Relaxed crystal structures

HfSi2O6 (C2/c), relaxed in PBEsol:
{"group": "C2/c", "cell": {"a": 9.864, "b": 9.142, "c": 5.386, "beta": 109.25}, "sites": [["Hf", "4e", 0, 0.1144, 0.25], ["Si", "8f", 0.2013, 0.4198, 0.2458], ["O", "8f", 0.1208, 0.0642, 0.6396], ["O", "8f", 0.1448, 0.2528, 0.2162], ["O", "8f", 0.1436, 0.4983, 0.9602]]}
